Relaxed structures from a DFT study of Ti at the coincidence interface of Ru(0001) with Si-terminated 3C-SiC(111)

They can include metastable forms and reference structures, such as a clean host or a free molecule. Learned potentials proposed many of the starting structures, and made any amorphous part.

A periodic cell (Ru95Ti), relaxed in r2SCAN:
96
Lattice="10.8164 0 0 -5.4082 9.3673 0 0 0 12.787" pbc="T T T"
Ti -0.003 1.561 1.064
Ru 2.724 1.569 1.064
Ru 5.406 1.557 1.064
Ru 8.088 1.569 1.065
Ru -1.372 3.916 1.064
Ru 1.368 3.917 1.064
Ru 4.05 3.899 1.064
Ru 6.762 3.9 1.064
Ru -2.703 6.246 1.064
Ru -0.002 6.239 1.064
Ru 2.698 6.246 1.064
Ru 5.407 6.249 1.064
Ru -4.055 8.564 1.064
Ru -1.358 8.588 1.064
Ru 1.354 8.588 1.064
Ru 4.051 8.563 1.065
Ru 1.358 0.775 3.212
Ru 4.054 0.781 3.2
Ru 6.759 0.781 3.2
Ru 9.454 0.776 3.212
Ru -0.002 3.132 3.211
Ru 2.696 3.119 3.192
Ru 5.406 3.121 3.196
Ru 8.116 3.119 3.192
Ru -1.354 5.464 3.2
Ru 1.35 5.464 3.2
Ru 4.054 5.464 3.195
Ru 6.758 5.465 3.195
Ru -2.707 7.806 3.2
Ru -0.003 7.806 3.196
Ru 2.703 7.806 3.2
Ru 5.406 7.812 3.192
Ru -0.002 1.561 5.315
Ru 2.706 1.567 5.335
Ru 5.406 1.562 5.329
Ru 8.106 1.567 5.335
Ru -1.361 3.903 5.334
Ru 1.357 3.903 5.335
Ru 4.053 3.902 5.325
Ru 6.759 3.902 5.325
Ru -2.708 6.244 5.329
Ru -0.002 6.245 5.327
Ru 2.703 6.244 5.329
Ru 5.406 6.245 5.325
Ru -4.061 8.579 5.335
Ru -1.354 8.586 5.327
Ru 1.349 8.586 5.327
Ru 4.057 8.58 5.335
Ru 1.349 0.781 7.458
Ru 4.057 0.779 7.458
Ru 6.755 0.779 7.458
Ru 9.463 0.781 7.458
Ru -0.002 3.121 7.458
Ru 2.7 3.122 7.458
Ru 5.406 3.123 7.458
Ru 8.111 3.122 7.457
Ru -1.355 5.467 7.457
Ru 1.351 5.467 7.458
Ru 4.055 5.464 7.458
Ru 6.758 5.464 7.457
Ru -2.703 7.804 7.458
Ru -0.003 7.806 7.458
Ru 2.699 7.804 7.458
Ru 5.406 7.807 7.458
Ru -0.002 1.561 9.601
Ru 2.706 1.567 9.58
Ru 5.406 1.562 9.586
Ru 8.107 1.567 9.581
Ru -1.361 3.902 9.581
Ru 1.357 3.903 9.581
Ru 4.053 3.901 9.591
Ru 6.759 3.902 9.591
Ru -2.707 6.244 9.587
Ru -0.002 6.245 9.588
Ru 2.703 6.244 9.587
Ru 5.407 6.245 9.59
Ru -4.062 8.579 9.581
Ru -1.353 8.586 9.589
Ru 1.35 8.586 9.588
Ru 4.057 8.58 9.581
Ru 1.359 0.775 11.703
Ru 4.054 0.781 11.715
Ru 6.758 0.781 11.715
Ru 9.454 0.775 11.704
Ru -0.003 3.132 11.704
Ru 2.696 3.119 11.723
Ru 5.406 3.121 11.72
Ru 8.116 3.119 11.723
Ru -1.354 5.464 11.715
Ru 1.35 5.463 11.715
Ru 4.054 5.464 11.72
Ru 6.759 5.465 11.72
Ru -2.706 7.806 11.715
Ru -0.002 7.806 11.72
Ru 2.703 7.806 11.715
Ru 5.406 7.812 11.723

A periodic cell (Ru96Ti), relaxed in r2SCAN:
97
Lattice="10.8164 0 0 -5.4082 9.3673 0 0 0 12.787" pbc="T T T"
Ru 2.674 1.533 1.05
Ru 8.083 1.558 1.11
Ru -1.373 3.913 1.085
Ru 1.325 3.893 1.087
Ru 4.039 3.889 1.086
Ru 6.742 3.897 1.085
Ru -2.71 6.234 1.096
Ru -0.015 6.225 1.084
Ru 2.688 6.242 1.073
Ru 5.382 6.217 1.096
Ru -1.377 8.531 1.123
Ru 1.352 8.576 1.085
Ru 4.032 8.573 1.09
Ru 5.435 1.582 1.154
Ru -4.035 8.447 1.227
Ru -0.132 1.68 1.301
Ru 1.344 0.772 3.222
Ru 4.034 0.776 3.207
Ru 6.752 0.769 3.223
Ru 2.683 3.111 3.196
Ru 5.393 3.134 3.209
Ru 8.09 3.126 3.223
Ru -1.371 5.46 3.222
Ru 1.337 5.472 3.204
Ru 4.032 5.462 3.204
Ru 6.746 5.454 3.216
Ru -0.002 7.794 3.207
Ru 2.689 7.804 3.217
Ru 5.362 7.786 3.235
Ru 9.406 0.751 3.257
Ru -0.016 3.176 3.271
Ru -2.698 7.786 3.268
Ru -0.02 1.564 5.337
Ru 2.691 1.567 5.326
Ru 5.409 1.571 5.318
Ru -1.381 3.909 5.348
Ru 1.312 3.929 5.3
Ru 4.061 3.919 5.304
Ru 6.745 3.902 5.337
Ru -2.72 6.232 5.344
Ru -0.018 6.249 5.337
Ru 5.394 6.239 5.337
Ru 2.683 6.255 5.332
Ru -4.073 8.577 5.339
Ru -1.366 8.567 5.306
Ru 1.337 8.58 5.345
Ru 8.094 1.568 5.352
Ru 4.03 8.583 5.353
Ru 2.662 3.287 7.313
Ru 4.128 0.72 7.356
Ru 1.314 0.765 7.427
Ru 5.393 3.128 7.448
Ru 4.044 5.481 7.442
Ru 5.377 7.806 7.437
Ru 6.749 0.78 7.457
Ru 9.462 0.78 7.464
Ru -0.017 3.126 7.462
Ru 8.093 3.132 7.478
Ru -1.363 5.465 7.472
Ru 1.321 5.483 7.457
Ru 6.745 5.456 7.468
Ru -2.718 7.798 7.463
Ru -0.028 7.808 7.463
Ru 2.679 7.808 7.48
Ru 2.901 1.796 9.124
Ru -4.13 8.467 9.531
Ru 5.408 1.545 9.591
Ru -0.022 1.565 9.578
Ru 8.094 1.57 9.551
Ru -1.357 3.894 9.594
Ru 1.331 3.91 9.588
Ru 4.053 3.946 9.593
Ru 6.743 3.901 9.601
Ru -2.72 6.224 9.589
Ru 2.688 6.232 9.597
Ru 5.385 6.229 9.566
Ru -0.017 6.254 9.606
Ru -1.371 8.583 9.601
Ru 1.317 8.587 9.599
Ru 4.04 8.572 9.583
Ru 2.237 0.85 10.974
Ru 6.768 0.801 11.723
Ru 9.264 0.789 11.669
Ru -0.011 3.142 11.717
Ru 5.384 3.098 11.739
Ru 8.095 3.107 11.73
Ru -1.37 5.449 11.728
Ru 1.333 5.434 11.731
Ru 4.043 5.426 11.735
Ru 6.746 5.467 11.736
Ru -2.721 7.747 11.743
Ru 5.328 7.655 11.707
Ru -0.01 7.768 11.743
Ru 2.677 7.785 11.729
Ru 2.686 3.205 11.783
Ru 4.319 0.701 11.931
Ti 0.619 0.536 12.292

A periodic cell (C36Ru83Si36Ti), relaxed in r2SCAN with the first 30 atoms held:
156
Lattice="8.1126 4.6838 0 -8.1126 4.6838 0 0 0 25.0647" pbc="T T T"
Si 0.049 0.054 21.236
Si -2.673 1.611 21.236
Si 2.736 1.611 21.236
Si -5.365 3.158 21.236
Si 0.044 3.159 21.236
Si 5.453 3.158 21.236
Si -2.655 4.737 21.236
Si 2.754 4.737 21.236
Si 0.032 6.295 21.236
C 0.943 1.608 21.711
C -1.761 6.291 21.711
C 3.647 6.291 21.711
C -1.761 3.169 21.886
C 3.648 3.169 21.886
C -4.466 4.73 21.921
C 0.943 4.73 21.921
C 6.351 4.73 21.921
C 0.943 7.853 21.886
Ru -1.768 1.61 23.75
Ru 0.943 1.608 23.803
Ru -5.817 3.943 23.75
Ru -0.408 3.943 23.75
Ru 5 3.943 23.75
Ru -3.108 3.953 23.75
Ru 2.301 3.953 23.75
Ru -4.472 6.295 23.75
Ru -1.761 6.291 23.803
Ru 0.937 6.294 23.75
Ru 3.647 6.291 23.803
Ru -0.404 8.637 23.75
Ru -3.105 2.396 0.766
Ru -0.418 2.392 0.765
Ru 2.303 2.396 0.764
Ru -7.167 4.721 0.765
Ru -4.465 4.732 0.773
Ru -1.758 4.72 0.767
Ru 0.943 4.731 0.773
Ru 3.65 4.72 0.767
Ru 6.352 4.731 0.773
Ru -3.123 7.076 0.767
Ru -0.4 7.08 0.766
Ru 2.285 7.076 0.766
Ru -1.761 1.606 2.889
Ru 0.944 1.608 2.923
Ru -0.407 3.95 2.892
Ru 5.001 3.949 2.892
Ru -5.815 3.951 2.889
Ru -3.113 3.953 2.89
Ru 2.294 3.953 2.888
Ru -4.467 6.291 2.891
Ru -1.76 6.292 2.906
Ru 0.942 6.291 2.891
Ru 3.648 6.293 2.905
Ru -0.41 8.638 2.89
Ru -3.114 2.391 5.029
Ru -0.414 2.393 5.03
Ru 2.299 2.392 5.03
Ru -7.171 4.726 5.031
Ru -1.765 4.731 5.032
Ru 3.648 4.731 5.03
Ru -3.113 7.076 5.032
Ru -0.408 7.072 5.032
Ru 2.294 7.073 5.03
Ru -4.466 4.732 5.055
Ru 0.942 4.731 5.055
Ru 6.352 4.731 5.054
Ru -1.76 1.609 7.166
Ru 0.944 1.61 7.18
Ru -3.113 3.946 7.185
Ru -5.814 3.954 7.166
Ru -0.412 3.959 7.17
Ru 2.295 3.952 7.165
Ru 4.997 3.956 7.185
Ru -4.456 6.296 7.17
Ru -1.761 6.294 7.182
Ru 0.949 6.297 7.185
Ru 3.648 6.294 7.183
Ru -0.411 8.627 7.17
Ru -3.123 2.389 9.288
Ru -0.393 2.386 9.264
Ru 2.283 2.38 9.264
Ru -7.172 4.749 9.264
Ru -4.474 4.744 9.299
Ru -1.77 4.739 9.301
Ru 0.94 4.719 9.299
Ru 3.651 4.742 9.29
Ru 6.368 4.737 9.299
Ru -3.102 7.08 9.301
Ru -0.41 7.063 9.3
Ru 2.302 7.067 9.29
Ru -1.818 1.615 11.345
Ru -5.79 3.903 11.345
Ru 2.326 3.998 11.345
Ru -0.375 3.891 11.36
Ru 5.027 3.916 11.357
Ru -3.094 3.992 11.356
Ru -4.532 6.297 11.36
Ru 0.899 6.291 11.357
Ru -0.374 8.691 11.36
Ru -1.762 6.293 11.481
Ru 3.646 6.293 11.495
Ti 0.941 1.606 11.723
Si -2.6 1.602 13.667
Si -5.397 3.223 13.667
Si 5.423 3.22 13.671
Si -0.009 3.261 13.684
Si -2.697 4.679 13.67
Si 2.71 4.675 13.667
Si -5.262 6.285 13.684
Si 0.1 6.285 13.67
Si -0.016 9.323 13.684
C 0.942 1.606 14.159
C -1.762 6.289 14.212
C 3.646 6.29 14.208
C -1.77 3.171 14.381
C 3.654 3.172 14.381
C -4.461 4.722 14.39
C 0.945 4.736 14.39
C 6.342 4.726 14.39
C 0.943 7.842 14.381
Si 0.942 1.606 16.149
Si -1.766 3.169 16.237
Si 3.65 3.17 16.237
Si -4.464 4.726 16.241
Si 0.944 4.732 16.242
Si 6.347 4.728 16.242
Si -1.762 6.29 16.174
Si 3.647 6.29 16.173
Si 0.943 7.847 16.237
C -0.844 1.608 16.824
C -3.572 3.153 16.837
C 1.837 3.152 16.824
C -6.279 4.743 16.824
C -0.869 4.741 16.834
C 4.539 4.743 16.837
C -3.55 6.291 16.834
C 1.86 6.291 16.837
C -0.867 7.838 16.834
Si -0.847 1.608 18.717
Si -3.569 3.158 18.724
Si 1.838 3.157 18.718
Si -6.276 4.74 18.718
Si -0.866 4.739 18.723
Si 4.542 4.739 18.724
Si -3.554 6.291 18.723
Si 1.855 6.291 18.724
Si -0.865 7.843 18.723
C 0.03 0.031 19.336
C -2.642 1.605 19.337
C 2.764 1.604 19.336
C -5.375 3.188 19.337
C 0.034 3.186 19.336
C 5.442 3.186 19.338
C -2.675 4.714 19.338
C 2.733 4.713 19.337
C 0.061 6.289 19.338

A periodic cell (C36Ru83Si36Ti), relaxed in r2SCAN with the first 30 atoms held:
156
Lattice="8.1126 4.6838 0 -8.1126 4.6838 0 0 0 25.0647" pbc="T T T"
Si 0.049 0.054 21.236
Si -2.673 1.611 21.236
Si 2.736 1.611 21.236
Si -5.365 3.158 21.236
Si 0.044 3.159 21.236
Si 5.453 3.158 21.236
Si -2.655 4.737 21.236
Si 2.754 4.737 21.236
Si 0.032 6.295 21.236
C 0.943 1.608 21.711
C -1.761 6.291 21.711
C 3.647 6.291 21.711
C -1.761 3.169 21.886
C 3.648 3.169 21.886
C -4.466 4.73 21.921
C 0.943 4.73 21.921
C 6.351 4.73 21.921
C 0.943 7.853 21.886
Ru -1.768 1.61 23.75
Ru 0.943 1.608 23.803
Ru -5.817 3.943 23.75
Ru -0.408 3.943 23.75
Ru 5 3.943 23.75
Ru -3.108 3.953 23.75
Ru 2.301 3.953 23.75
Ru -4.472 6.295 23.75
Ru -1.761 6.291 23.803
Ru 0.937 6.294 23.75
Ru 3.647 6.291 23.803
Ru -0.404 8.637 23.75
Ru -3.102 2.397 0.767
Ru -0.418 2.393 0.774
Ru 2.306 2.397 0.766
Ru -7.165 4.719 0.767
Ru -4.462 4.731 0.772
Ru -1.758 4.719 0.768
Ru 0.946 4.73 0.772
Ru 3.651 4.719 0.768
Ru 6.356 4.731 0.771
Ru -3.121 7.076 0.769
Ru -0.398 7.081 0.767
Ru 2.287 7.076 0.769
Ru -1.758 1.607 2.899
Ru 0.947 1.608 2.913
Ru -5.811 3.948 2.893
Ru -0.405 3.95 2.9
Ru 5.003 3.948 2.893
Ru -3.108 3.951 2.899
Ru 2.298 3.951 2.899
Ru -4.46 6.291 2.892
Ru -1.758 6.293 2.907
Ru 0.947 6.293 2.892
Ru 3.65 6.292 2.907
Ru -0.405 8.637 2.9
Ru -3.112 2.395 5.029
Ru 2.31 2.395 5.029
Ru -7.166 4.718 5.029
Ru -1.766 4.731 5.029
Ru 0.956 4.734 5.042
Ru 3.651 4.727 5.037
Ru 6.359 4.722 5.042
Ru -3.111 7.075 5.036
Ru -0.4 7.074 5.036
Ru 2.299 7.075 5.035
Ru -0.404 2.39 5.061
Ru -4.46 4.73 5.055
Ru -1.753 1.611 7.155
Ru 0.954 1.61 7.159
Ru -3.1 3.936 7.188
Ru 2.3 3.939 7.189
Ru -5.813 3.956 7.185
Ru -0.405 3.959 7.16
Ru 5.002 3.96 7.185
Ru -4.452 6.297 7.182
Ru -1.751 6.295 7.185
Ru 0.957 6.298 7.185
Ru 3.66 6.293 7.192
Ru -0.4 8.634 7.191
Ru -3.099 2.382 9.321
Ru 2.303 2.383 9.307
Ru -7.175 4.734 9.309
Ru -4.455 4.732 9.29
Ru -1.772 4.736 9.303
Ru 0.961 4.73 9.296
Ru 3.649 4.739 9.302
Ru 6.367 4.731 9.302
Ru -3.098 7.078 9.297
Ru -0.403 7.059 9.301
Ru 2.316 7.079 9.299
Ti -0.388 2.41 9.354
Ru -1.759 1.592 11.41
Ru -5.782 3.926 11.352
Ru -0.383 3.93 11.382
Ru 5.027 3.918 11.355
Ru -3.087 3.981 11.367
Ru 2.312 3.981 11.358
Ru -4.477 6.284 11.357
Ru 0.924 6.291 11.358
Ru -0.385 8.663 11.359
Ru -1.755 6.29 11.477
Ru 3.653 6.287 11.502
Ru 0.962 1.588 11.561
Si 0.002 0.001 13.668
Si -2.633 1.608 13.687
Si -5.399 3.22 13.665
Si 0.011 3.212 13.673
Si 5.417 3.216 13.664
Si -2.7 4.684 13.667
Si 2.7 4.678 13.665
Si -5.316 6.285 13.663
Si 0.092 6.287 13.665
C 0.939 1.605 14.219
C -1.766 6.291 14.213
C 3.631 6.29 14.215
C -1.77 3.167 14.367
C 3.64 3.167 14.362
C -4.472 4.728 14.374
C 0.932 4.729 14.376
C 6.339 4.733 14.368
C 0.935 7.853 14.362
Si 0.939 1.607 16.173
Si -1.767 3.167 16.232
Si 3.642 3.167 16.226
Si -4.471 4.73 16.232
Si 0.935 4.729 16.232
Si 6.344 4.732 16.232
Si -1.766 6.291 16.17
Si 3.639 6.29 16.175
Si 0.938 7.853 16.226
C -0.851 1.608 16.829
C -3.576 3.155 16.829
C 1.834 3.156 16.828
C -6.281 4.741 16.829
C -0.874 4.741 16.829
C 4.535 4.741 16.828
C -3.555 6.292 16.827
C 1.851 6.292 16.829
C -0.871 7.841 16.826
Si -0.853 1.608 18.72
Si -3.572 3.16 18.72
Si 1.837 3.16 18.719
Si -6.277 4.738 18.72
Si -0.869 4.738 18.72
Si 4.54 4.738 18.72
Si -3.557 6.292 18.719
Si 1.851 6.292 18.72
Si -0.868 7.844 18.718
C 0.027 0.031 19.336
C -2.647 1.605 19.335
C 2.762 1.605 19.335
C -5.377 3.186 19.336
C 0.032 3.187 19.335
C 5.44 3.186 19.335
C -2.677 4.715 19.336
C 2.732 4.715 19.335
C 0.057 6.289 19.335

A periodic cell (C36Ru83Si36Ti), relaxed in r2SCAN with the first 30 atoms held:
156
Lattice="8.1126 4.6838 0 -8.1126 4.6838 0 0 0 25.0647" pbc="T T T"
Si 0.049 0.054 21.236
Si -2.673 1.611 21.236
Si 2.736 1.611 21.236
Si -5.365 3.158 21.236
Si 0.044 3.159 21.236
Si 5.453 3.158 21.236
Si -2.655 4.737 21.236
Si 2.754 4.737 21.236
Si 0.032 6.295 21.236
C 0.943 1.608 21.711
C -1.761 6.291 21.711
C 3.647 6.291 21.711
C -1.761 3.169 21.886
C 3.648 3.169 21.886
C -4.466 4.73 21.921
C 0.943 4.73 21.921
C 6.351 4.73 21.921
C 0.943 7.853 21.886
Ru -1.768 1.61 23.75
Ru 0.943 1.608 23.803
Ru -5.817 3.943 23.75
Ru -0.408 3.943 23.75
Ru 5 3.943 23.75
Ru -3.108 3.953 23.75
Ru 2.301 3.953 23.75
Ru -4.472 6.295 23.75
Ru -1.761 6.291 23.803
Ru 0.937 6.294 23.75
Ru 3.647 6.291 23.803
Ru -0.404 8.637 23.75
Ru -3.106 2.396 0.765
Ru -0.418 2.393 0.769
Ru 2.304 2.395 0.766
Ru -7.166 4.721 0.766
Ru -4.465 4.731 0.78
Ru -1.759 4.721 0.767
Ru 0.944 4.731 0.774
Ru 3.649 4.72 0.769
Ru 6.352 4.731 0.774
Ru -3.123 7.075 0.766
Ru -0.401 7.079 0.768
Ru 2.287 7.076 0.766
Ru -1.761 1.606 2.891
Ru 0.945 1.607 2.917
Ru -5.816 3.95 2.9
Ru -3.113 3.952 2.898
Ru -0.406 3.95 2.894
Ru 2.294 3.953 2.893
Ru 5.002 3.951 2.892
Ru -4.465 6.291 2.899
Ru -1.762 6.291 2.917
Ru 0.943 6.29 2.893
Ru 3.648 6.294 2.917
Ru -0.41 8.636 2.89
Ru -3.111 2.383 5.028
Ru -0.411 2.392 5.038
Ru 2.292 2.393 5.029
Ru -7.177 4.731 5.029
Ru -1.757 4.73 5.03
Ru 3.645 4.728 5.038
Ru -3.111 7.078 5.028
Ru -0.406 7.072 5.037
Ru 2.292 7.068 5.029
Ru -4.466 4.731 5.075
Ru 0.943 4.731 5.054
Ru 6.351 4.731 5.051
Ru -1.749 1.613 7.18
Ru 0.951 1.609 7.192
Ru -3.111 3.942 7.158
Ru 2.298 3.944 7.189
Ru -5.824 3.955 7.158
Ru -0.413 3.953 7.189
Ru 4.994 3.959 7.181
Ru -4.456 6.299 7.157
Ru -1.765 6.287 7.192
Ru 0.949 6.298 7.188
Ru 3.645 6.299 7.192
Ru -0.411 8.623 7.18
Ru -3.115 2.367 9.299
Ru -0.398 2.392 9.3
Ru 2.291 2.373 9.314
Ru -7.186 4.744 9.299
Ru -1.772 4.743 9.316
Ru 0.945 4.732 9.296
Ru 3.64 4.739 9.299
Ru 6.353 4.733 9.293
Ru -3.093 7.081 9.3
Ru -0.412 7.062 9.3
Ru 2.312 7.077 9.314
Ti -4.464 4.733 9.377
Ru -1.791 1.597 11.355
Ru -5.798 3.934 11.386
Ru -0.379 3.926 11.356
Ru 5.029 3.931 11.354
Ru -3.106 3.973 11.388
Ru 2.304 3.987 11.357
Ru -4.489 6.289 11.387
Ru 0.908 6.281 11.357
Ru -0.404 8.668 11.354
Ru 0.962 1.608 11.511
Ru -1.77 6.277 11.507
Ru 3.639 6.308 11.512
Si -2.608 1.598 13.664
Si -5.374 3.208 13.676
Si 0.019 3.219 13.665
Si 5.428 3.221 13.664
Si -8.108 4.685 13.664
Si -2.695 4.704 13.677
Si 2.711 4.685 13.665
Si -5.33 6.277 13.677
Si 0.096 6.284 13.666
C 0.932 1.606 14.223
C -1.759 6.3 14.224
C 3.652 6.283 14.223
C 0.949 7.851 14.35
C -1.765 3.175 14.35
C 3.642 3.163 14.35
C -4.466 4.73 14.384
C 0.942 4.729 14.375
C 6.35 4.729 14.377
Si 0.938 1.607 16.175
Si -1.763 3.171 16.221
Si 3.645 3.166 16.221
Si -4.466 4.73 16.239
Si 0.942 4.729 16.232
Si 6.351 4.73 16.233
Si -1.76 6.294 16.175
Si 3.648 6.287 16.175
Si 0.945 7.852 16.221
C -0.85 1.611 16.827
C -3.57 3.154 16.829
C 1.838 3.155 16.827
C -6.278 4.741 16.829
C -0.869 4.741 16.827
C 4.54 4.738 16.828
C -3.55 6.293 16.829
C 1.858 6.292 16.827
C -0.863 7.842 16.828
Si -0.852 1.609 18.719
Si -3.568 3.159 18.72
Si 1.84 3.16 18.719
Si -6.275 4.738 18.72
Si -0.866 4.738 18.719
Si 4.542 4.736 18.719
Si -3.554 6.293 18.72
Si 1.854 6.292 18.719
Si -0.863 7.844 18.719
C 0.029 0.032 19.335
C -2.645 1.604 19.335
C 2.764 1.605 19.335
C -5.374 3.186 19.335
C 0.034 3.186 19.335
C 5.444 3.186 19.335
C -2.675 4.715 19.335
C 2.734 4.715 19.335
C 0.06 6.289 19.335

A slab (C36Ru83Si36Ti, net moment 8.7 μB), relaxed in r2SCAN with the first 30 atoms held:
156
Lattice="8.1126 4.6838 0 -8.1126 4.6838 0 0 0 35.72" pbc="T T F"
Si 0.049 0.054 14.022
Si -2.673 1.611 14.022
Si 2.736 1.611 14.022
Si -5.365 3.158 14.022
Si 0.044 3.159 14.022
Si 5.453 3.158 14.022
Si -2.655 4.737 14.022
Si 2.754 4.737 14.022
Si 0.032 6.295 14.022
C 0.943 1.608 14.496
C -1.761 6.291 14.496
C 3.647 6.291 14.496
C -1.761 3.169 14.671
C 3.648 3.169 14.671
C -4.466 4.73 14.707
C 0.943 4.73 14.707
C 6.351 4.73 14.707
C 0.943 7.853 14.671
Ru -1.768 1.61 16.535
Ru -5.817 3.943 16.535
Ru -0.408 3.943 16.535
Ru 5 3.943 16.535
Ru -3.108 3.953 16.535
Ru 2.301 3.953 16.535
Ru -4.472 6.295 16.535
Ru 0.937 6.294 16.535
Ru -0.404 8.637 16.535
Ru 0.943 1.608 16.589
Ru -1.761 6.291 16.589
Ru 3.647 6.291 16.589
Si 0.041 0.045 6.496
Si -2.661 1.607 6.496
Si 2.747 1.607 6.496
Si -5.367 3.17 6.496
Si 0.041 3.17 6.496
Si 5.45 3.17 6.496
Si -2.663 4.729 6.496
Si 2.745 4.729 6.496
Si 0.043 6.291 6.496
C 0.943 1.608 7.087
C -1.761 3.169 7.092
C 3.647 3.169 7.092
C -4.465 4.73 7.093
C 0.943 4.73 7.093
C 6.352 4.73 7.093
C -1.761 6.291 7.087
C 3.647 6.291 7.087
C 0.943 7.853 7.092
Si 0.943 1.608 8.991
Si -1.761 3.169 8.998
Si 3.647 3.169 8.998
Si -4.465 4.73 8.999
Si 0.943 4.73 8.999
Si 6.352 4.73 8.999
Si -1.761 6.291 8.992
Si 3.647 6.291 8.992
Si 0.943 7.853 8.998
C -0.856 1.608 9.605
C -3.565 3.165 9.605
C 1.843 3.165 9.605
C -6.27 4.733 9.606
C -0.862 4.733 9.606
C 4.546 4.733 9.606
C -3.56 6.292 9.606
C 1.849 6.292 9.605
C -0.861 7.849 9.606
Si -0.856 1.608 11.505
Si -3.565 3.165 11.505
Si 1.843 3.166 11.505
Si -6.27 4.733 11.506
Si -0.862 4.733 11.506
Si 4.547 4.733 11.506
Si -3.56 6.292 11.506
Si 1.848 6.292 11.506
Si -0.861 7.849 11.506
C 0.032 0.034 12.114
C -2.647 1.605 12.114
C 2.761 1.605 12.114
C -5.372 3.183 12.114
C 0.036 3.183 12.114
C 5.444 3.183 12.114
C -2.672 4.718 12.114
C 2.736 4.718 12.114
C 0.058 6.289 12.114
Ru -3.104 2.395 18.618
Ru -0.419 2.392 18.616
Ru 2.303 2.395 18.616
Ru -7.167 4.72 18.616
Ru -4.466 4.731 18.62
Ru -1.759 4.718 18.618
Ru 0.943 4.73 18.621
Ru 3.649 4.718 18.619
Ru 6.351 4.731 18.62
Ru -3.124 7.076 18.618
Ru -0.4 7.079 18.618
Ru 2.284 7.077 18.618
Ru -1.76 1.605 20.744
Ru -3.115 3.949 20.745
Ru -0.409 3.949 20.746
Ru 2.292 3.949 20.744
Ru 4.998 3.949 20.746
Ru -5.819 3.95 20.745
Ru -4.467 6.29 20.745
Ru 0.943 6.29 20.745
Ru -0.411 8.635 20.744
Ru 0.942 1.607 20.776
Ru -1.762 6.291 20.758
Ru 3.646 6.291 20.758
Ru -3.114 2.387 22.887
Ru -0.414 2.389 22.891
Ru 2.296 2.388 22.89
Ru -7.172 4.726 22.891
Ru -4.468 4.729 22.904
Ru -1.763 4.728 22.888
Ru 0.941 4.729 22.904
Ru 3.645 4.728 22.888
Ru 6.349 4.729 22.903
Ru -3.116 7.072 22.888
Ru -0.41 7.072 22.887
Ru 2.292 7.072 22.888
Ru -1.763 1.602 25.018
Ru 0.941 1.607 25.043
Ru -3.114 3.948 25.031
Ru 4.998 3.949 25.032
Ru -5.815 3.951 25.018
Ru -0.406 3.951 25.018
Ru 2.29 3.951 25.018
Ru -4.467 6.286 25.018
Ru -1.763 6.29 25.023
Ru 0.941 6.291 25.031
Ru 3.645 6.29 25.023
Ru -0.415 8.634 25.018
Ru -3.116 2.392 27.157
Ru -0.399 2.384 27.166
Ru 2.287 2.383 27.165
Ru -7.169 4.741 27.166
Ru -4.473 4.735 27.176
Ru -1.765 4.731 27.157
Ru 0.944 4.721 27.176
Ru 3.653 4.732 27.158
Ru 6.361 4.736 27.176
Ru -3.108 7.076 27.158
Ru -0.407 7.068 27.157
Ru 2.295 7.069 27.158
Ru -1.793 1.608 29.212
Ru -5.802 3.924 29.212
Ru -3.111 3.949 29.209
Ru 4.999 3.95 29.209
Ru -0.424 3.976 29.212
Ru 2.312 3.977 29.212
Ru -4.432 6.292 29.212
Ru -1.761 6.292 29.218
Ru 0.945 6.293 29.209
Ru 3.648 6.291 29.218
Ru -0.425 8.604 29.212
Ti 0.943 1.608 29.321
